Relaxed point defects in Ag2In2Se3S (C2)

Each is one defect in a periodic cell, named by the atoms that it adds and removes. Nearby atoms may have rearranged, and its site needn't be the most stable one. Unless it was free, the lattice is the bulk crystal's, which may come from another functional.

Sb in place of one Se atom (Ag12In12S6SbSe17, charge -1), loosely relaxed in r2SCAN+rVV10:
48
Lattice="-6.5161 -9.1972 0.0304 6.5161 -9.1972 -0.0304 -5.4501 0 10.6156" pbc="T T T"
Se -0.106 -13.706 0.013
Sb -3.87 -7.843 0.977
Ag -2.065 -12.258 1.115
Se 2.526 -10.906 1.212
Ag 4.575 -9.288 1.182
Se 2.457 -4.741 1.246
Ag -1.835 -6.16 1.25
In 0.712 -15.36 1.908
In 0.659 -9.262 1.947
In 0.703 -2.996 2.01
S -1.366 -16.589 2.702
S -1.317 -10.547 2.734
S -1.286 -4.301 2.753
In -3.378 -9.161 3.315
In -3.403 -15.34 3.368
In -3.386 -3.091 3.353
Se 1.303 -7.857 4.038
Se -5.199 -4.756 4.091
Ag -0.738 -12.408 4.248
Se -5.163 -10.883 4.169
Ag -7.235 -9.298 4.198
Ag -0.785 -6.31 4.154
Se -2.739 -13.768 5.332
Se -2.712 -1.498 5.295
Se -2.71 -7.677 5.384
Ag 1.804 -9.358 6.378
Ag -4.689 -6.226 6.394
Ag -4.724 -12.377 6.467
Se -0.247 -4.805 6.505
Se -0.26 -10.91 6.562
Se -6.751 -7.826 6.566
In -2.057 -3.115 7.218
In -2.064 -15.351 7.278
In -2.068 -9.223 7.337
S -4.144 -16.604 7.831
S -4.078 -10.547 8.024
S -4.069 -4.397 7.979
In -6.108 -15.312 8.683
In -6.098 -9.219 8.663
In -6.101 -3.109 8.671
Se -7.963 -10.893 9.326
Ag -10.063 -9.312 9.386
Se -1.363 -7.842 9.422
Se -7.905 -4.794 9.414
Ag -3.491 -12.462 9.538
Ag -3.417 -6.245 9.512
Se -5.387 -7.656 10.609
Se -5.461 -1.514 10.612

Sb in place of one Se atom (Ag12In12S6SbSe17, charge +1), relaxed in r2SCAN+rVV10:
48
Lattice="-6.5161 -9.1972 0.0304 6.5161 -9.1972 -0.0304 -5.4501 0 10.6156" pbc="T T T"
Se -0.059 -13.715 0
Se -0.026 -7.663 0.041
Ag -1.979 -12.2 1.116
Se 2.648 -10.959 1.157
Sb -4.327 -8.348 1.19
Ag 4.535 -9.174 1.261
Se 2.506 -4.642 1.258
Ag -2.057 -6.534 1.4
In 0.638 -2.964 1.803
In 0.587 -15.361 1.907
In 0.867 -9.27 1.881
S -1.281 -4.381 2.632
S -1.106 -10.541 2.74
S -1.451 -16.507 2.786
Se -4.991 -10.05 3.264
In -3.341 -3.134 3.327
In -3.481 -15.234 3.417
In -2.508 -8.623 3.387
Se 1.315 -7.856 4.034
Se -5.156 -4.816 4.04
Ag -7.34 -9.329 4.195
Ag -0.708 -6.217 4.21
Ag -0.701 -12.462 4.263
Se -2.72 -1.536 5.276
Se -2.763 -13.706 5.384
Se -2.616 -7.51 5.659
Ag 1.775 -9.371 6.358
Ag -4.863 -6.212 6.377
Se -6.811 -7.882 6.537
Se -0.179 -4.729 6.504
Se -0.271 -10.984 6.557
Ag -4.631 -12.432 6.729
In -2.091 -3.141 7.227
In -2.135 -15.417 7.266
In -1.977 -9.277 7.454
S -4.174 -16.682 7.944
S -4.08 -4.468 7.974
S -4.072 -10.494 8.055
In -6.18 -3.296 8.617
In -6.151 -15.318 8.674
In -6.135 -9.215 8.662
Se -7.965 -10.928 9.337
Ag -10.174 -9.544 9.255
Ag -3.437 -12.453 9.511
Se -1.403 -7.791 9.501
Se -7.974 -4.972 9.485
Ag -3.471 -6.213 9.649
Se -5.696 -1.551 10.453

Sb in place of one Se atom (Ag12In12S6SbSe17, atomic moments summing to 0.6 μB), loosely relaxed in r2SCAN+rVV10:
48
Lattice="-6.5161 -9.1972 0.0304 6.5161 -9.1972 -0.0304 -5.4501 0 10.6156" pbc="T T T"
Ag 4.561 -9.261 1.065
Ag -2.009 -6.295 1.105
Ag -2.125 -12.197 1.165
Se 2.517 -4.775 1.214
Se 2.514 -10.863 1.254
Se -4.06 -7.87 1.278
In 0.662 -3.088 1.944
In 0.639 -15.334 1.972
In 0.649 -9.214 1.964
S -1.378 -4.382 2.569
S -1.346 -16.685 2.717
S -1.344 -10.49 2.767
In -3.355 -15.367 3.36
In -3.409 -9.208 3.383
In -3.388 -3.12 3.363
Se 1.291 -7.81 4.048
Se -5.197 -10.938 4.09
Ag -0.783 -6.237 4.099
Ag -0.684 -12.432 4.194
Se -5.154 -4.818 4.159
Ag -7.237 -9.339 4.282
Se -2.722 -13.768 5.304
Se -2.723 -7.616 5.305
Se -2.725 -1.535 5.304
Ag 1.793 -9.335 6.33
Ag -4.758 -12.435 6.421
Se -0.291 -4.819 6.447
Se -0.247 -10.936 6.522
Ag -4.664 -6.237 6.505
Se -6.737 -7.81 6.561
In -2.09 -15.366 7.249
In -2.038 -9.209 7.227
In -2.06 -3.122 7.242
S -4.102 -10.491 7.845
S -4.099 -16.682 7.894
S -4.068 -4.384 8.038
In -6.086 -15.332 8.636
In -6.097 -9.214 8.645
In -6.107 -3.089 8.667
Se -1.387 -7.867 9.33
Ag -3.322 -12.202 9.444
Se -7.961 -10.865 9.352
Se -7.962 -4.777 9.397
Ag -10.008 -9.265 9.54
Ag -3.438 -6.291 9.511
Sb -5.45 -13.48 10.613
Se -5.449 -7.65 10.612
Se -5.448 -1.508 10.613
